Relaxed structures: Im-3m Nb(110) on R-3c GaBO3(10-11)

6 cells of Nb(110) on 2 of GaBO3(10-11), with [1-10] along [1-210]; the film is strained by −0.9% and −1.9% in the plane and +2.5% along its normal. The learned potential PET-MAD placed the film on the substrate, for up to three pairs of terminations. DFT then relaxed up to 6 Å on each side of the interface, with the rest of the substrate held and the rest of the film rigid, and the same atoms of each slab alone.

The interface (18 B, 18 Ga, 30 Nb and 54 O atoms), relaxed in r2SCAN+rVV10:
120
Lattice="4.5717 0 0 0 9.7914 0 0 0 43.2" pbc="T T F"
O 2.99 3.424 7.363
O 0.84 0.982 7.787
Ga 4.534 2.602 7.886
O 3.332 9.538 8.227
B 2.361 4.017 8.41
O 0.968 4.112 8.393
B 0.04 0.026 8.489
O 1.503 6.586 9.261
Ga 2.28 0.593 9.494
O 3.749 1.945 9.493
O 3.03 4.423 9.563
Ga 0.042 5.532 9.607
O 0.716 9.318 9.612
B 2.199 7 10.332
O 3.595 7.067 10.309
O 1.344 2.194 10.439
B 4.551 2.178 10.562
O 0.691 4.735 11.232
O 2.991 9.693 11.199
Ga 4.563 8.487 11.311
Ga 2.292 3.618 11.412
O 1.575 7.346 11.548
O 3.888 2.499 11.706
O 0.914 0.218 12.325
O 3.2 5.128 12.309
B 2.287 0.205 12.356
B 0.003 5.096 12.374
O 1.597 2.863 13.116
O 3.883 7.759 13.116
Ga 0 1.694 13.312
Ga 2.286 6.59 13.312
O 2.975 0.525 13.508
O 0.689 5.42 13.508
B 2.286 3.185 14.265
O 3.664 3.185 14.265
B 0 8.08 14.265
O 1.378 8.08 14.265
O 0.689 0.949 15.023
O 2.975 5.844 15.023
Ga 0 4.675 15.218
Ga 2.286 9.571 15.218
O 1.597 3.506 15.414
O 3.883 8.402 15.414
B 0 1.27 16.172
O 3.194 1.27 16.172
O 0.908 6.166 16.172
B 2.286 6.166 16.172
O 3.883 3.93 16.929
O 1.597 8.826 16.929
Ga 2.286 2.761 17.125
Ga 0 7.657 17.125
O 0.689 1.592 17.32
O 2.975 6.488 17.32
B 0 4.252 18.078
O 1.378 4.252 18.078
B 2.286 9.148 18.078
O 3.664 9.148 18.078
O 2.975 2.016 18.835
O 0.689 6.912 18.835
Ga 0 0.847 19.031
Ga 2.286 5.743 19.031
O 3.883 4.574 19.227
O 1.597 9.469 19.227
O 0.911 2.323 19.994
B 2.285 2.35 19.961
B 0.009 7.232 20.006
O 3.201 7.233 20.005
O 1.597 4.97 20.674
O 3.862 0.11 20.784
Ga 0.019 3.825 20.91
Ga 2.276 8.727 20.981
O 2.978 2.704 21.09
O 0.696 7.542 21.166
B 2.315 5.296 21.79
O 3.684 5.259 21.823
O 1.324 0.389 22.012
B 4.501 0.448 21.983
Ga 2.325 1.928 22.71
O 0.74 3.055 22.676
O 3.008 8.024 22.697
O 1.646 5.612 22.937
Ga 0.036 6.793 22.954
O 3.817 0.884 23.066
B 0.028 3.185 23.835
O 3.218 3.336 23.855
B 2.353 8.226 23.886
O 1.011 8.068 24.075
Ga 2.863 5.279 24.389
O 3.078 8.48 25.049
O 0.662 3.26 25.058
Nb 0.326 8.417 26.29
Nb 2.518 3.404 26.41
Nb 0.353 5.105 26.386
Nb 2.59 0.216 26.488
Nb 2.626 6.779 26.477
Nb 0.296 1.752 26.562
Nb 0.334 6.718 28.745
Nb 0.313 0.14 28.837
Nb 2.571 1.835 28.817
Nb 0.307 3.462 28.777
Nb 2.59 5.059 28.755
Nb 2.596 8.345 28.787
Nb 2.588 0.169 31.156
Nb 0.302 1.801 31.156
Nb 2.588 3.433 31.156
Nb 0.302 5.065 31.156
Nb 2.588 6.697 31.156
Nb 0.302 8.329 31.156
Nb 0.301 0.168 33.548
Nb 2.587 1.8 33.548
Nb 0.301 3.432 33.548
Nb 2.587 5.064 33.548
Nb 0.301 6.696 33.548
Nb 2.587 8.328 33.548
Nb 2.586 0.165 35.817
Nb 0.3 1.797 35.817
Nb 2.586 3.429 35.817
Nb 0.3 5.06 35.817
Nb 2.586 6.692 35.817
Nb 0.3 8.324 35.817

The slab of R-3c GaBO3(10-11) alone (18 B, 18 Ga and 54 O atoms), relaxed in r2SCAN+rVV10:
90
Lattice="4.5717 0 0 0 9.7914 0 0 0 30.72" pbc="T T F"
O 2.99 3.424 6.549
O 0.84 0.982 6.973
Ga 4.534 2.602 7.072
O 3.332 9.538 7.413
B 2.361 4.017 7.596
O 0.968 4.112 7.579
B 0.04 0.026 7.675
O 1.503 6.586 8.447
Ga 2.28 0.593 8.68
O 3.749 1.945 8.679
O 3.03 4.423 8.749
Ga 0.042 5.532 8.793
O 0.716 9.318 8.798
B 2.199 7 9.518
O 3.595 7.067 9.495
O 1.344 2.194 9.625
B 4.551 2.178 9.747
O 0.691 4.735 10.418
O 2.991 9.693 10.385
Ga 4.563 8.487 10.497
Ga 2.292 3.618 10.598
O 1.575 7.346 10.734
O 3.888 2.499 10.892
O 0.914 0.218 11.511
B 2.287 0.205 11.541
O 3.2 5.128 11.495
B 0.003 5.096 11.559
O 1.597 2.863 12.302
O 3.883 7.759 12.302
Ga 0 1.694 12.498
Ga 2.286 6.59 12.498
O 2.975 0.525 12.694
O 0.689 5.42 12.694
B 2.286 3.185 13.451
O 3.664 3.185 13.451
B 0 8.08 13.451
O 1.378 8.08 13.451
O 0.689 0.949 14.208
O 2.975 5.844 14.208
Ga 0 4.675 14.404
Ga 2.286 9.571 14.404
O 1.597 3.506 14.6
O 3.883 8.402 14.6
B 0 1.27 15.357
O 3.194 1.27 15.357
O 0.908 6.166 15.357
B 2.286 6.166 15.357
O 3.883 3.93 16.115
O 1.597 8.826 16.115
Ga 2.286 2.761 16.311
Ga 0 7.657 16.311
O 0.689 1.592 16.506
O 2.975 6.488 16.506
B 0 4.252 17.264
O 1.378 4.252 17.264
B 2.286 9.148 17.264
O 3.664 9.148 17.264
O 2.975 2.016 18.021
O 0.689 6.912 18.021
Ga 0 0.847 18.217
Ga 2.286 5.743 18.217
O 3.883 4.574 18.413
O 1.597 9.469 18.413
O 0.912 2.317 19.199
B 2.286 2.345 19.153
B 0.005 7.24 19.175
O 3.2 7.224 19.202
O 1.599 4.933 19.815
O 3.861 0.1 19.978
Ga 0.008 3.819 20.119
Ga 2.281 8.746 20.214
O 2.979 2.702 20.29
O 0.709 7.547 20.324
B 2.264 5.256 20.958
O 3.633 5.248 21.092
O 1.317 0.381 21.214
B 4.493 0.442 21.189
Ga 2.34 1.908 21.916
O 3.01 7.921 21.9
O 0.741 3.01 21.952
O 1.47 5.503 22.028
Ga 4.571 6.848 22.036
O 3.798 0.848 22.264
B 2.335 7.431 23.026
O 3.247 3.334 23.132
B 0.073 3.434 23.109
O 1.058 7.708 23.286
Ga 2.25 4.848 23.636
O 3.14 6.462 23.713
O 0.695 4.04 24.152

The strained slab of Im-3m Nb(110) alone (30 Nb atoms), relaxed in r2SCAN+rVV10:
30
Lattice="4.5717 0 0 0 9.7914 0 0 0 22.4" pbc="T T F"
Nb 2.561 0.135 6.564
Nb 0.275 1.767 6.564
Nb 2.561 3.399 6.564
Nb 0.275 5.031 6.564
Nb 2.561 6.662 6.564
Nb 0.275 8.294 6.564
Nb 0.274 0.136 8.832
Nb 2.56 1.768 8.832
Nb 0.274 3.4 8.832
Nb 2.56 5.032 8.832
Nb 0.274 6.663 8.832
Nb 2.56 8.295 8.832
Nb 2.561 0.137 11.197
Nb 0.275 1.769 11.197
Nb 2.561 3.401 11.197
Nb 0.275 5.033 11.197
Nb 2.561 6.665 11.197
Nb 0.275 8.297 11.197
Nb 0.274 0.136 13.59
Nb 2.56 1.768 13.59
Nb 0.274 3.4 13.59
Nb 2.56 5.032 13.59
Nb 0.274 6.664 13.59
Nb 2.56 8.296 13.59
Nb 2.559 0.133 15.859
Nb 0.273 1.764 15.859
Nb 2.559 3.396 15.859
Nb 0.273 5.028 15.859
Nb 2.559 6.66 15.859
Nb 0.273 8.292 15.859
